Relaxed structures from a DFT study of the aqueous cleavage of the Si-O bond of SiF-O at a corner of the cage Si4O6, whose other corners bear H (a cluster model of SiO2) by water; 3 further explicit waters

They can include metastable forms and fragments. Learned potentials proposed many of the starting structures.

The reactants' complex (1 F, 11 H, 10 O and 4 Si atoms, singlet), relaxed in B3LYP-D4 in a continuum of water:
26
pbc="F F F"
F -1.421 -2.505 0.692
Si -0.534 -1.315 1.219
O 0.881 -1.193 0.412
Si 1.91 0.044 0.854
O 0.995 1.422 0.799
Si -0.451 1.476 1.598
O -0.058 1.107 3.173
Si 0.787 -0.287 3.473
O 2.116 -0.214 2.492
O -0.157 -1.493 2.805
O -1.289 0.129 1.079
O 1.39 0.464 -2.016
O -0.935 1.881 -1.551
O -0.082 -1.749 -2.738
O -2.375 -0.398 -2.067
H 3.184 0.082 0.162
H -1.186 2.721 1.471
H 1.089 -0.509 4.879
H -1.939 0.46 -1.834
H 1.966 0.731 -2.748
H -1.058 2.557 -2.235
H -0.049 1.484 -1.736
H 0.953 -0.371 -2.316
H 0.08 -2.492 -2.138
H -0.952 -1.373 -2.455
H -2.864 -0.659 -1.273

The products' complex (1 F, 11 H, 10 O and 4 Si atoms, singlet), relaxed in B3LYP-D4 in a continuum of water:
26
pbc="F F F"
F -3.141 -0.183 -2.082
Si -1.768 -0.008 -1.281
O -1.247 1.521 -1.533
Si -0.931 2.716 -0.437
O -1.945 2.392 0.831
Si -1.813 0.901 1.542
O -0.239 0.777 1.987
Si 1.121 1.472 1.344
O 0.583 2.489 0.154
O 2.092 0.336 0.711
O -2.093 -0.167 0.314
O 1.57 -2.316 1.483
O -0.689 -1.07 -1.808
O 1.983 -0.235 -1.837
O -0.09 -3.171 -0.477
H -1.114 4.041 -1.013
H -2.73 0.697 2.655
H 1.827 2.207 2.393
H 2.405 -2.809 1.51
H 1.825 -1.393 1.264
H 2.069 0.144 -0.282
H -0.49 -1.926 -1.28
H 1.047 -0.5 -1.974
H 2.113 0.545 -2.4
H 0.516 -2.889 0.26
H -0.859 -3.571 -0.043

An intermediate (1 F, 11 H, 10 O and 4 Si atoms, singlet), relaxed in B3LYP-D4 in a continuum of water:
26
pbc="F F F"
F -2.061 1.499 -0.311
Si -1.068 0.22 -0.465
O -1.146 0.387 -2.197
Si -0.253 -0.461 -3.258
O -0.544 -2.067 -2.918
Si -0.402 -2.478 -1.318
O 1.153 -2.048 -0.907
Si 1.654 -0.49 -1.193
O 1.333 -0.224 -2.794
O 0.602 0.463 -0.347
O -1.364 -1.438 -0.486
O -1.243 0.113 1.369
O 1.409 2.696 1.183
O 0.138 -1.837 2.465
O -0.796 2.281 2.714
H -0.475 -0.14 -4.663
H -0.691 -3.882 -1.056
H 3.047 -0.259 -0.834
H -1.12 0.966 1.911
H -0.711 -0.621 1.806
H 1.42 3.476 0.607
H 1.204 1.945 0.587
H 0.944 -2.027 1.958
H 0.451 -1.627 3.359
H -0.003 2.594 2.208
H -1.477 2.958 2.579
